Relaxed surfaces of Mo2B2Al (Pmmn)

Miller indices refer to the conventional cell with roughly a = 3.2 Å, b = 3.1 Å, c = 11.2 Å. A slab's termination, or an adsorbate's site, needn't be the most stable one. Unless it was free, the lattice is the bulk crystal's, which may come from another functional.

A (111) slab (10 Al, 20 B and 20 Mo atoms), relaxed in r2SCAN:
50
Lattice="4.4374 0 0 2.1777 11.4421 0 0 0 24.4567" pbc="T T F"
B 3.255 3.429 7.395
Al 3.212 5.645 7.522
Mo 0.992 4.103 7.581
B 2.092 10.598 7.645
B 2.146 2.188 7.879
Al 5.442 7.038 7.875
Mo 4.32 11.216 7.91
Mo 4.35 1.506 8.112
B 5.474 9.278 8.147
Mo 3.23 8.679 8.367
B 1.061 2.985 9.462
Mo 3.265 3.701 9.662
B 4.388 10.056 9.762
Al 1.061 5.245 9.908
Mo 2.13 10.81 9.942
Al 3.279 6.654 10.089
Mo 2.184 1.078 10.202
B 4.411 1.813 10.351
Mo 5.506 8.169 10.503
B 3.285 8.894 10.612
B 3.325 2.547 11.669
Mo 1.098 3.276 11.801
B 2.207 9.638 11.924
Al 3.324 4.814 12.063
Mo 4.419 10.372 12.056
Mo 4.456 0.64 12.4
Al 5.551 6.198 12.393
B 2.23 1.374 12.532
Mo 3.34 7.736 12.656
B 5.55 8.465 12.788
B 1.152 2.118 13.845
Mo 3.369 2.843 13.954
B 4.464 9.199 14.106
Mo 2.253 9.934 14.255
Al 1.159 4.358 14.367
Mo 2.308 0.202 14.515
Al 3.376 5.767 14.549
B 4.487 0.956 14.694
Mo 5.61 7.311 14.794
B 3.376 8.027 14.995
Mo 1.208 2.333 16.09
B 3.401 1.734 16.31
Mo 4.525 9.506 16.345
Mo 2.295 11.238 16.547
Al 3.433 3.974 16.581
B 2.291 8.824 16.578
B 2.345 0.414 16.812
Al 1.225 5.367 16.935
Mo 3.446 6.909 16.875
B 5.62 7.583 17.061

A (001) slab (2 Al, 4 B and 4 Mo atoms), relaxed in r2SCAN:
10
Lattice="3.1086 0 0 0 3.1666 0 0 0 24.362" pbc="T T F"
Al 0.777 2.375 7.29
Mo 2.331 0.792 8.854
B 0.777 2.375 9.581
B 2.331 2.375 10.564
Mo 0.777 0.792 11.303
Mo 2.331 2.375 13.059
B 0.777 0.792 13.798
B 2.331 0.792 14.781
Mo 0.777 2.375 15.508
Al 2.331 0.792 17.072

A (104) slab (10 Al, 20 B and 20 Mo atoms), relaxed in r2SCAN:
50
Lattice="3.1086 0 0 0 16.9245 0 0 0 23.7082" pbc="T T F"
Al 0.777 1.264 7.287
B 2.331 5.792 7.438
B 2.331 12.055 7.352
Al 2.331 15.879 7.487
Mo 2.331 3.507 7.556
B 0.777 5.122 7.567
B 0.777 11.405 7.59
Mo 2.331 9.8 7.782
Mo 0.777 13.65 7.84
Mo 0.777 7.418 7.939
B 2.331 14.438 9.36
B 2.331 8.118 9.486
Al 2.331 1.438 9.55
Al 0.777 3.621 9.645
Mo 2.331 5.835 9.744
Mo 2.331 12.097 9.689
Mo 0.777 16.124 9.816
Mo 0.777 9.811 9.981
B 0.777 13.781 10.096
B 0.777 7.458 10.219
B 2.331 16.863 11.372
B 2.331 10.521 11.596
Mo 2.331 14.538 11.702
Al 2.331 3.845 11.783
Mo 2.331 8.206 11.83
Mo 0.777 1.609 11.878
Al 0.777 5.97 11.926
Mo 0.777 12.201 12.006
B 0.777 16.218 12.112
B 0.777 9.876 12.336
B 2.331 2.356 13.489
B 2.331 12.958 13.613
Mo 2.331 0.004 13.727
Mo 2.331 10.615 13.892
Mo 0.777 3.98 13.964
Mo 0.777 14.642 14.019
Al 2.331 6.194 14.064
B 0.777 1.697 14.223
Al 0.777 8.377 14.158
B 0.777 12.301 14.349
Mo 2.331 2.397 15.77
Mo 0.777 0.014 15.926
Mo 2.331 13.089 15.869
B 2.331 4.693 16.141
B 2.331 15.334 16.118
Mo 0.777 6.308 16.152
Al 0.777 10.861 16.222
B 0.777 4.023 16.27
Al 2.331 8.551 16.421
B 0.777 14.684 16.356

A (117) slab (16 Al, 32 B and 32 Mo atoms), relaxed in r2SCAN:
80
Lattice="4.4374 0 0 1.9315 19.1606 0 0 0 26.5086" pbc="T T F"
Al 3.051 16.363 7.353
Mo 2.976 19.024 7.53
B 3.301 0.379 7.92
B 4.397 1.733 8.209
Al 5.303 14.553 8.629
Mo 5.269 17.245 8.655
Mo 2.148 2.096 8.853
Mo 2.113 4.859 9.005
B 3.048 17.644 9.239
B 4.334 5.425 9.418
B 4.156 19.101 9.424
B 1.003 6.713 9.582
Al 3.164 9.906 9.8
Al 3.134 12.589 9.786
Mo 3.08 15.425 9.904
Mo 4.4 0.35 10.06
Mo 4.387 3.182 10.083
Mo 3.169 7.167 10.212
B 5.296 15.868 10.486
B 1.948 17.312 10.664
B 2.167 3.609 10.788
B 3.266 5.061 10.943
Al 0.966 8.459 10.864
Al 5.381 11.061 10.977
Mo 5.345 13.674 11.174
Mo 4.166 17.745 11.288
Mo 2.203 1.38 11.441
Mo 1.023 5.467 11.552
B 3.125 14.048 11.742
B 4.209 15.533 11.927
B 4.42 1.834 12.011
B 1.06 3.291 12.203
Al 3.186 9.03 12.357
Mo 3.161 11.858 12.463
Mo 1.999 15.97 12.537
Mo 1.947 18.752 12.719
Mo 3.28 3.685 12.812
Al 3.251 6.352 12.856
B 5.374 12.263 13.02
B 2.034 13.738 13.184
B 2.239 0.029 13.325
B 3.337 1.505 13.488
Al 1.022 7.415 13.653
Mo 5.431 10.082 13.696
Mo 4.258 14.176 13.789
Mo 1.112 1.91 14.046
Mo 4.206 16.957 13.972
Al 1.087 4.737 14.152
B 3.213 10.476 14.305
B 4.291 11.933 14.497
B 1.996 17.395 14.582
B 3.08 18.88 14.767
Mo 3.25 8.3 14.957
Mo 2.07 12.388 15.067
Mo 2.039 15.183 15.221
Mo 3.365 0.093 15.335
Al 3.33 2.706 15.532
Al 3.308 5.308 15.645
B 1.007 8.706 15.566
B 2.106 10.158 15.72
B 4.257 15.616 15.845
B 5.346 17.06 16.023
Mo 1.105 6.6 16.297
Mo 4.323 10.586 16.425
Mo 4.311 13.417 16.449
Mo 3.125 17.502 16.604
Al 1.139 1.178 16.723
Al 1.109 3.861 16.708
B 3.27 7.055 16.927
B 4.377 8.342 17.09
B 2.049 13.826 17.084
B 3.157 15.283 17.27
Mo 2.161 8.909 17.504
Mo 2.125 11.671 17.655
Mo 5.374 15.683 17.854
Al 5.339 18.375 17.879
B 4.314 12.034 18.3
B 5.409 13.388 18.589
Mo 3.228 13.903 18.979
Al 3.154 16.564 19.156

A (110) slab (10 Al, 20 B and 20 Mo atoms), relaxed in r2SCAN with the first 20 atoms held:
50
Lattice="4.4374 0 0 0 11.225 0 0 0 24.5625" pbc="T T F"
B 3.328 2.591 10.617
Mo 1.109 3.351 10.617
Al 3.328 4.891 10.617
Al 1.109 6.334 10.617
Mo 3.328 7.874 10.617
B 1.109 8.634 10.617
Mo 0.021 0.878 11.727
B 2.239 1.62 11.727
B 0.021 9.605 11.727
Mo 2.239 10.347 11.727
B 1.15 2.591 12.836
Mo 3.369 3.351 12.836
Al 1.15 4.891 12.836
Al 3.369 6.334 12.836
Mo 1.15 7.874 12.836
B 3.369 8.634 12.836
Mo 2.28 0.878 13.945
B 0.062 1.62 13.945
B 2.28 9.605 13.945
Mo 0.062 10.347 13.945
B 2.137 1.522 7.333
B 4.356 9.703 7.333
Mo 4.347 0.838 7.485
Mo 2.129 10.387 7.485
B 1.069 2.679 8.139
B 3.287 8.546 8.139
Al 1.049 4.912 8.261
Al 3.268 6.313 8.261
Mo 3.273 3.268 8.461
Mo 1.054 7.957 8.461
B 4.43 1.633 9.54
B 2.211 9.592 9.54
Mo 2.164 0.845 9.554
Mo 4.382 10.38 9.554
B 3.411 2.599 15.046
Mo 1.22 3.346 14.997
Mo 3.438 7.879 14.997
B 1.192 8.626 15.046
Al 3.435 4.904 15.089
Al 1.216 6.321 15.089
Mo 0.129 0.906 16.093
Mo 2.348 10.319 16.093
B 2.329 1.503 16.428
B 0.111 9.722 16.428
Mo 3.509 3.304 17.121
Mo 1.29 7.921 17.121
B 1.253 2.649 17.174
B 3.472 8.576 17.174
Al 1.289 4.883 17.415
Al 3.508 6.342 17.415

A (013) slab (10 Al, 20 B and 20 Mo atoms), relaxed in r2SCAN:
50
Lattice="3.1666 0 0 0 14.5935 0 0 0 26.2596" pbc="T T F"
B 0.792 13.144 7.505
B 2.375 3.726 7.793
Al 0.792 9.458 7.974
Mo 2.375 11.671 8.059
Al 2.375 7.218 8.239
Mo 0.792 2.179 8.417
Mo 2.375 14.428 8.46
Mo 0.792 4.988 8.718
B 0.792 12.914 9.233
B 2.375 3.489 9.513
B 0.792 11.116 9.662
B 2.375 1.753 10.036
Al 0.792 7.384 10.431
Mo 2.375 9.565 10.36
Mo 0.792 0.188 10.736
Al 2.375 5.298 10.838
Mo 2.375 12.442 10.826
Mo 0.792 3.075 11.137
B 0.792 10.861 11.468
B 2.375 1.492 11.856
B 0.792 9.12 12.01
B 2.375 14.354 12.426
Mo 2.375 7.553 12.729
Al 0.792 5.359 12.949
Mo 2.375 10.45 13.113
Mo 0.792 12.778 13.147
Al 2.375 3.275 13.311
Mo 0.792 1.08 13.531
B 0.792 8.873 13.834
B 2.375 14.108 14.249
B 0.792 7.142 14.403
B 2.375 12.366 14.792
Mo 2.375 5.559 15.123
Al 0.792 3.336 15.422
Mo 0.792 10.786 15.434
Mo 2.375 8.446 15.524
Al 2.375 1.25 15.829
Mo 0.792 13.663 15.9
B 0.792 6.881 16.224
B 2.375 12.112 16.598
B 0.792 5.145 16.747
B 2.375 10.313 17.027
Mo 2.375 3.646 17.542
Mo 2.375 6.455 17.842
Mo 0.792 8.799 17.8
Al 0.792 1.416 18.02
Mo 0.792 11.556 18.2
Al 2.375 13.769 18.285
B 0.792 4.908 18.467
B 2.375 10.084 18.755

A (012) slab (8 Al, 16 B and 16 Mo atoms), relaxed in r2SCAN:
40
Lattice="3.1666 0 0 0 12.8317 0 0 0 26.608" pbc="T T F"
B 0.792 11.254 7.513
Mo 2.375 9.811 8.321
Mo 2.375 12.554 8.318
Al 0.792 7.575 8.603
Al 2.375 5.362 9.248
B 0.792 11.236 9.257
B 2.375 1.775 9.492
B 0.792 9.498 9.964
Mo 0.792 3.247 10.195
Mo 0.792 0.432 10.498
Mo 2.375 8.077 10.919
Mo 2.375 10.991 10.892
B 2.375 1.951 11.276
Al 0.792 5.915 11.385
B 0.792 9.547 11.797
B 2.375 0.346 12.192
Al 2.375 3.965 12.244
B 0.792 7.902 12.606
Mo 0.792 1.834 13.006
Mo 0.792 11.73 13.115
Mo 2.375 9.415 13.493
Mo 2.375 6.479 13.602
B 2.375 0.412 14.002
Al 0.792 4.348 14.364
B 0.792 7.968 14.416
B 2.375 11.598 14.811
Al 2.375 2.398 15.223
B 0.792 6.362 15.332
Mo 0.792 0.236 15.689
Mo 0.792 10.154 15.716
Mo 2.375 7.882 16.11
Mo 2.375 5.066 16.413
B 2.375 11.647 16.644
B 0.792 6.539 17.116
Al 0.792 2.952 17.36
B 2.375 9.909 17.351
Al 2.375 0.738 18.005
Mo 0.792 8.591 18.29
Mo 0.792 11.333 18.287
B 2.375 9.891 19.095

A (116) slab (16 Al, 32 B and 32 Mo atoms), relaxed in r2SCAN:
80
Lattice="4.4374 0 0 -0.2462 17.4114 0 0 0 26.8533" pbc="T T F"
Mo 0.796 16.993 7.53
Al 0.87 14.304 7.58
B 3.298 0.112 7.892
B 4.391 1.489 8.066
Mo 2.099 4.662 8.593
Mo 2.142 1.909 8.676
Al 3.128 12.506 8.834
Mo 3.087 15.306 8.792
B 4.324 5.27 8.946
B 0.999 6.563 9.004
Al 3.15 9.8 9.022
B 0.861 15.763 9.338
B 1.979 17.218 9.419
Mo 3.162 7.082 9.599
Mo 4.391 3.079 9.817
Mo 4.398 0.264 10.022
Al 0.934 11.009 10.145
Al 0.956 8.402 10.171
Mo 0.904 13.633 10.191
B 2.164 3.558 10.478
B 3.262 5.015 10.487
B 3.12 14.053 10.699
B 4.195 15.531 10.793
Mo 1.018 5.469 11.072
Mo 2.203 1.399 11.327
Mo 1.992 16.012 11.381
Al 3.184 9.133 11.636
Mo 3.16 11.907 11.56
B -0.021 1.899 11.87
B 1.059 3.355 11.919
B 0.942 12.346 12.096
Al 3.244 6.53 12.158
B 2.044 13.837 12.17
Mo 3.277 3.829 12.511
Mo -0.228 17.123 12.726
Mo -0.184 14.322 12.751
Mo 0.979 10.212 12.945
Al 1.023 7.514 13.073
B 2.249 0.189 13.303
B 3.34 1.679 13.367
B 3.193 10.645 13.486
B -0.153 12.135 13.551
Al 1.073 4.81 13.781
Mo 1.116 2.112 13.908
Mo 2.077 12.613 14.127
Mo 2.033 15.413 14.103
Mo 3.256 8.495 14.342
Al 3.289 5.794 14.695
B -0.195 15.898 14.683
B 0.907 17.389 14.757
B 1.037 8.969 14.934
B 2.117 10.425 14.983
Al 3.349 3.191 15.217
Mo 3.373 0.417 15.293
Mo -0.107 10.925 15.526
Mo -0.142 13.724 15.472
Mo 1.078 6.855 15.781
B 2.091 14.205 16.06
B 3.167 15.682 16.155
B 3.271 7.309 16.367
B -0.069 8.766 16.375
Al 1.161 1.315 16.708
Al 1.139 3.922 16.682
Mo 0.945 16.102 16.662
Mo 2.135 12.06 16.831
Mo 2.142 9.245 17.037
Mo 3.371 5.242 17.254
B -0.129 12.517 17.434
B 0.988 13.973 17.515
Al 3.383 2.524 17.831
B 1.097 5.761 17.85
B 2.21 7.054 17.907
Al 3.159 17.23 18.019
Mo 3.2 14.43 18.062
Mo -0.047 10.415 18.177
Mo -0.004 7.662 18.26
B 2.142 10.835 18.787
B 3.235 12.212 18.961
Mo 1.053 12.742 19.323
Al 0.98 15.431 19.273

A (025) slab (18 Al, 36 B and 36 Mo atoms), relaxed in r2SCAN:
90
Lattice="3.1666 0 0 0 27.3053 0 0 0 27.7525" pbc="T T F"
B 0.792 25.881 7.606
Al 0.792 22.138 8.34
Mo 2.375 24.375 8.279
Mo 2.375 27.1 8.531
B 2.375 16.383 8.6
B 0.792 11.179 8.709
Al 2.375 19.916 8.779
Mo 0.792 14.886 9.34
B 0.792 25.695 9.341
Mo 2.375 9.749 9.379
Mo 0.792 17.715 9.422
Al 0.792 7.521 9.481
Mo 2.375 12.54 9.557
B 2.375 1.71 9.881
Al 2.375 5.274 9.929
B 0.792 23.901 9.886
B 2.375 16.277 10.332
B 0.792 11.089 10.448
Mo 0.792 3.106 10.707
Mo 2.375 22.406 10.712
Mo 0.792 0.282 10.766
B 0.792 9.33 11.02
B 2.375 14.582 10.982
Al 0.792 20.236 10.957
Mo 2.375 25.303 10.953
Al 2.375 18.183 11.516
B 2.375 1.724 11.674
B 0.792 23.779 11.719
Mo 2.375 7.839 11.842
Mo 0.792 13.073 11.8
Mo 0.792 15.987 11.982
Al 0.792 5.645 12.103
Mo 2.375 10.743 12.071
B 2.375 0.046 12.446
B 0.792 22.087 12.393
Al 2.375 3.639 12.808
B 0.792 9.224 12.841
B 2.375 14.464 12.817
Mo 2.375 20.58 13.235
Mo 0.792 25.82 13.239
Mo 0.792 1.45 13.388
Mo 2.375 23.492 13.401
B 0.792 7.512 13.504
B 2.375 12.783 13.517
Al 0.792 18.408 13.619
Al 2.375 16.357 14.134
B 0.792 21.982 14.236
B 2.375 27.253 14.249
Mo 2.375 6.01 14.364
Mo 0.792 11.272 14.352
Mo 2.375 8.945 14.513
Mo 0.792 14.184 14.517
Al 0.792 3.82 14.944
B 0.792 20.3 14.936
B 2.375 25.54 14.912
B 0.792 7.414 15.306
B 2.375 12.678 15.36
Al 2.375 1.814 15.649
Mo 0.792 24.021 15.681
Mo 2.375 18.777 15.771
Mo 0.792 26.926 15.91
B 2.375 10.985 16.033
Mo 2.375 21.691 15.953
B 0.792 5.736 16.078
Al 0.792 16.582 16.237
B 2.375 25.435 16.733
Mo 0.792 9.462 16.8
Al 2.375 14.528 16.795
B 0.792 20.183 16.77
Mo 2.375 4.353 17.046
Mo 2.375 7.178 16.986
Mo 0.792 12.358 17.041
B 2.375 23.676 17.305
B 0.792 18.488 17.421
Al 0.792 2.186 17.823
B 0.792 5.749 17.872
B 2.375 10.864 17.867
Mo 0.792 22.225 18.196
Mo 2.375 17.05 18.331
Al 2.375 27.244 18.272
B 2.375 9.069 18.412
Mo 2.375 19.878 18.412
Mo 0.792 25.016 18.374
Al 0.792 14.848 18.973
B 2.375 23.586 19.043
Mo 0.792 7.665 19.222
B 0.792 18.382 19.152
Al 2.375 12.627 19.413
Mo 0.792 10.39 19.474
B 2.375 8.883 20.147

A (113) slab (12 Al, 24 B and 24 Mo atoms), relaxed in r2SCAN:
60
Lattice="4.4374 0 0 2.0956 13.0495 0 0 0 27.2013" pbc="T T F"
Al 5.388 10.182 7.299
B 4.373 0.42 8.172
Mo 3.153 11.397 8.197
B 5.395 12.099 8.351
Mo 2.131 0.919 8.622
Al 3.157 8.936 9.084
B 3.272 4.413 9.296
Mo 4.36 2.443 9.398
B 2.154 3.129 9.385
Mo 1.004 5.027 9.693
Mo 5.421 10.291 10.03
B 4.3 12.265 9.972
Al 3.232 6.402 10.143
B 3.204 10.852 10.378
Mo 6.496 12.888 10.406
Al 5.45 7.683 10.737
Mo 2.193 1.353 11.224
B 1.072 3.388 11.169
B 4.418 1.995 11.617
Mo 3.275 3.999 11.58
Mo 3.24 9.063 11.842
B 2.124 11.099 11.843
B 5.464 9.666 12.219
Mo 4.338 11.758 12.217
Al 1.066 5.39 12.26
Al 3.285 6.564 12.922
Mo 4.447 0.198 13.126
B 3.328 2.249 13.093
B 2.23 0.849 13.524
Mo 1.102 2.886 13.473
Mo 5.513 7.901 13.728
B 4.385 9.938 13.678
B 3.287 8.538 14.108
Mo 2.168 10.588 14.076
Al 3.33 4.223 14.279
Al 1.112 5.397 14.941
B 1.151 1.121 14.983
Mo 4.373 12.079 14.985
Mo 3.375 1.723 15.359
B 2.149 12.738 15.359
Mo 3.341 6.788 15.621
B 2.197 8.792 15.584
B 5.544 7.398 16.032
Mo 4.422 9.434 15.978
Al 1.165 3.104 16.464
Mo 2.215 10.949 16.796
B 5.506 12.984 16.824
Al 3.383 4.385 17.058
Mo 1.194 0.496 17.171
B 4.411 11.571 17.229
Mo 1.173 5.76 17.508
B 4.462 7.658 17.816
Mo 2.255 8.344 17.804
B 3.343 6.374 17.905
Al 3.458 1.851 18.118
Mo 4.484 9.868 18.58
B 3.316 11.737 18.851
B 2.242 10.367 19.029
Mo 5.557 12.44 19.004
Al 1.227 0.605 19.902

A (011) slab (8 Al, 16 B and 16 Mo atoms), relaxed in r2SCAN:
40
Lattice="3.1666 0 0 0 11.6474 0 0 0 26.4482" pbc="T T F"
B 0.792 9.566 7.413
Al 2.375 5.312 7.742
Mo 2.375 11.024 7.895
B 2.375 1.717 8.507
Mo 2.375 8.32 8.576
Mo 0.792 3.343 8.857
B 0.792 9.967 9.112
Al 0.792 6.368 9.536
Mo 0.792 0.647 9.792
B 2.375 2.319 10.189
B 0.792 8.535 10.259
Al 2.375 4.524 10.669
Mo 2.375 10.19 10.761
B 2.375 0.981 11.467
Mo 2.375 7.382 11.552
Mo 0.792 2.639 11.884
B 0.792 9.044 12.03
Al 0.792 5.451 12.617
Mo 0.792 11.468 12.727
B 2.375 1.491 13.204
B 0.792 7.667 13.244
Mo 2.375 9.338 13.722
Al 2.375 3.707 13.831
B 2.375 0.114 14.418
Mo 2.375 6.52 14.564
Mo 0.792 1.776 14.896
B 0.792 8.177 14.981
Mo 0.792 10.616 15.687
Al 0.792 4.634 15.779
B 2.375 0.624 16.189
B 0.792 6.84 16.26
Mo 2.375 8.511 16.656
Al 2.375 2.791 16.913
B 2.375 10.839 17.336
Mo 2.375 5.815 17.591
Mo 0.792 0.839 17.873
B 0.792 7.441 17.941
Mo 0.792 9.781 18.554
Al 0.792 3.846 18.706
B 2.375 11.24 19.035

A (115) slab (14 Al, 28 B and 28 Mo atoms), relaxed in r2SCAN:
70
Lattice="4.4374 0 0 2.0135 15.7805 0 0 0 25.6017" pbc="T T F"
Mo 3.052 15.045 7.511
Al 3.129 12.269 7.724
B 5.309 15.61 7.814
B 4.393 1.207 7.867
Mo 2.098 4.417 8.119
Al 3.145 9.547 8.143
Mo 2.135 1.681 8.443
B 4.323 5.051 8.414
B 0.997 6.346 8.364
Mo 3.162 6.911 8.914
Mo 5.349 13.515 8.907
Al 5.374 10.893 9.086
Al 5.393 8.272 9.386
B 3.128 13.95 9.406
B 4.224 15.442 9.377
Mo 4.389 2.947 9.476
Mo 4.403 0.163 9.929
B 3.26 4.929 9.973
B 2.161 3.478 10.093
Mo 1.017 5.435 10.519
Mo 3.158 11.891 10.451
Al 3.186 9.131 10.782
B 5.376 12.389 10.918
B 2.029 13.859 10.876
Mo 2.196 1.402 11.133
Mo 4.251 14.401 11.421
B 1.056 3.403 11.548
Al 3.243 6.583 11.507
B 4.413 1.949 11.63
Mo 5.421 10.324 11.961
Mo 3.276 3.927 12.093
Al 1.023 7.646 12.332
B 4.292 12.298 12.398
B 3.197 10.804 12.47
Mo 2.033 15.62 12.666
Mo 2.076 12.823 12.935
B 3.336 1.858 13.132
B 2.241 0.364 13.204
Al 1.073 5.016 13.27
Mo 3.257 8.736 13.508
Mo 1.112 2.338 13.64
B 2.12 10.713 13.972
Al 3.29 6.079 14.095
B 5.477 9.259 14.054
Mo 4.295 14.042 14.181
Mo 4.337 11.26 14.469
B 1.157 0.273 14.684
B 2.08 14.583 14.726
Al 3.347 3.532 14.82
Mo 1.079 7.227 15.083
Mo 3.375 0.771 15.151
B 4.372 9.184 15.508
B 3.273 7.733 15.629
Mo 2.13 12.499 15.673
Mo 2.144 9.715 16.126
Al 1.14 4.39 16.216
B 4.323 13.001 16.224
B 5.419 14.492 16.195
Al 1.159 1.77 16.516
Mo 3.371 5.751 16.687
Mo 3.198 14.928 16.695
B 1.098 6.317 17.238
B 2.21 7.611 17.187
Mo 4.398 10.982 17.159
Al 3.388 3.115 17.459
Mo 4.435 8.245 17.483
B 2.14 11.455 17.735
B 3.238 12.833 17.788
Al 3.404 0.393 17.877
Mo 5.495 13.398 18.091

A (0 1 10) slab (20 Al, 40 B and 40 Mo atoms), relaxed in r2SCAN with the first 59 atoms held:
100
Lattice="3.1666 0 0 0 33.0503 0 0 0 29.7221" pbc="T T F"
B 0.792 27.054 11.565
B 0.792 28.845 11.95
Mo 2.375 30.559 12.121
Mo 0.792 2.491 12.188
B 2.375 4.205 12.358
Mo 2.375 22.41 12.434
Al 0.792 17.501 12.569
B 0.792 24.13 12.621
B 2.375 5.996 12.743
Al 2.375 12.625 12.795
Mo 0.792 7.716 12.93
B 0.792 25.922 13.006
Mo 2.375 27.636 13.176
Mo 0.792 32.617 13.244
B 2.375 1.281 13.414
Mo 2.375 19.486 13.49
Al 0.792 14.577 13.625
B 0.792 21.206 13.677
B 2.375 3.073 13.799
Al 2.375 9.702 13.851
Mo 0.792 4.793 13.986
B 0.792 22.998 14.062
Mo 2.375 24.712 14.232
Mo 0.792 29.694 14.299
Mo 2.375 16.562 14.546
B 2.375 31.408 14.47
Al 0.792 11.654 14.68
B 0.792 18.282 14.733
B 2.375 0.149 14.855
Al 2.375 6.778 14.907
Mo 0.792 1.869 15.042
B 0.792 20.074 15.117
Mo 2.375 21.788 15.288
Mo 0.792 26.77 15.355
B 2.375 28.484 15.526
Mo 2.375 13.639 15.601
Al 0.792 8.73 15.736
B 0.792 15.359 15.788
B 2.375 30.275 15.911
Al 2.375 3.854 15.963
Mo 0.792 31.995 16.097
B 0.792 17.15 16.173
Mo 2.375 18.864 16.344
Mo 0.792 23.846 16.411
B 2.375 25.56 16.582
Mo 2.375 10.715 16.657
Al 0.792 5.806 16.792
B 0.792 12.435 16.844
Al 2.375 0.93 17.018
B 2.375 27.352 16.966
B 0.792 14.226 17.229
Mo 0.792 29.072 17.153
Mo 2.375 15.94 17.4
Mo 0.792 20.922 17.467
B 2.375 22.636 17.637
Mo 2.375 7.791 17.713
B 0.792 9.511 17.9
B 2.375 24.428 18.022
Al 2.375 31.057 18.074
Al 0.792 32.152 7.321
Mo 2.375 1.051 8.304
Al 0.792 29.197 8.346
B 0.792 2.64 8.545
Mo 2.375 31.163 9.316
Al 0.792 26.261 9.406
B 0.792 32.872 9.481
B 0.792 1.607 9.942
Mo 2.375 3.299 10.021
Mo 2.375 28.256 10.338
Al 0.792 23.357 10.45
B 0.792 29.964 10.51
B 0.792 31.758 10.916
Mo 2.375 0.407 11.085
Mo 0.792 5.4 11.188
Mo 2.375 25.339 11.407
B 2.375 7.109 11.455
Al 0.792 20.433 11.509
Mo 0.792 26.139 18.183
B 0.792 11.292 18.292
Mo 2.375 13.007 18.471
Mo 0.792 17.998 18.521
B 2.375 19.71 18.678
B 2.375 21.513 19.076
Al 2.375 28.123 19.138
B 0.792 8.396 19.193
Mo 0.792 23.227 19.244
Mo 2.375 10.083 19.457
Mo 0.792 15.12 19.55
B 2.375 16.8 19.763
B 2.375 18.594 20.122
Al 2.375 25.218 20.185
Mo 0.792 20.317 20.277
Mo 0.792 12.178 20.618
B 2.375 13.919 20.703
Al 2.375 22.288 21.228
B 2.375 15.74 21.274
Mo 0.792 17.406 21.315
B 2.375 12.863 22.076
Mo 0.792 14.41 22.25
Al 2.375 19.354 22.273

A (122) slab (16 Al, 32 B and 32 Mo atoms), relaxed in r2SCAN:
80
Lattice="7.055 0 0 1.3697 11.5666 0 0 0 25.1589" pbc="T T F"
Al 1.149 6.163 7.446
Mo 0.367 0.586 7.555
B 6.076 2.322 7.681
Mo 3.114 7.997 7.765
B 2.401 1.38 7.857
B 1.851 9.753 7.958
Al 3.275 4.931 8.137
Mo 1.019 3.251 8.17
B 5.169 8.831 8.191
Al 5.295 6.62 8.418
Mo 3.853 10.684 8.537
Mo 4.545 0.939 8.73
B 3.155 2.758 8.72
Mo 7.37 8.264 8.964
B 5.982 10.068 9.1
B 6.684 1.778 9.255
Mo 5.271 3.619 9.39
B 2.434 9.112 9.533
Al 7.26 5.331 9.673
Mo 8.069 10.967 9.749
Al 2.399 6.843 9.983
Mo 1.748 1.287 10.085
B 7.386 3.131 10.273
B 3.828 2.177 10.445
Mo 4.53 8.554 10.389
B 3.126 10.394 10.642
Mo 2.44 4.019 10.752
B 6.621 9.463 10.808
Al 4.564 5.697 10.948
Mo 5.243 11.297 11.113
Mo 5.938 1.601 11.37
Al 6.65 7.247 11.366
B 4.525 3.444 11.578
Mo 1.679 8.899 11.703
B 0.997 2.512 11.862
B 7.318 10.72 11.972
Mo 6.624 4.348 12.094
B 3.789 9.783 12.222
Al 1.678 6.036 12.41
Mo 0.994 0.07 12.47
Mo 3.115 1.949 12.689
Al 3.801 7.55 12.749
B 1.69 3.803 12.936
Mo 5.909 9.239 13.065
B 5.216 2.867 13.187
B 4.482 11.074 13.297
Mo 3.799 4.688 13.456
B 8.009 10.142 13.581
Mo 5.226 0.418 13.789
Al 5.884 6.339 13.793
Mo 7.291 2.289 14.046
Al 7.969 7.889 14.21
B 5.913 4.123 14.351
Mo 3.038 9.567 14.407
B 2.353 3.192 14.517
B 1.651 11.41 14.714
Mo 0.948 5.033 14.77
B 5.148 10.455 14.886
Mo 2.361 0.732 15.073
Al 3.08 6.743 15.176
Mo 4.465 2.619 15.41
Al 5.274 8.255 15.486
B 3.045 4.474 15.626
Mo 7.262 9.967 15.769
B 4.48 0.241 15.904
B 6.552 3.518 16.059
Mo 5.163 5.323 16.194
Mo 6.62 1.08 16.429
B 2.324 10.828 16.439
Mo 1.626 2.903 16.621
Al 7.239 6.966 16.741
B 7.365 4.755 16.968
Al 2.203 8.656 17.022
Mo 4.459 10.335 16.989
B 3.628 3.833 17.201
B 1.708 0.64 17.302
Mo 2.365 5.59 17.394
B 6.458 11.265 17.478
Mo 3.742 1.433 17.604
Al 4.33 7.424 17.713
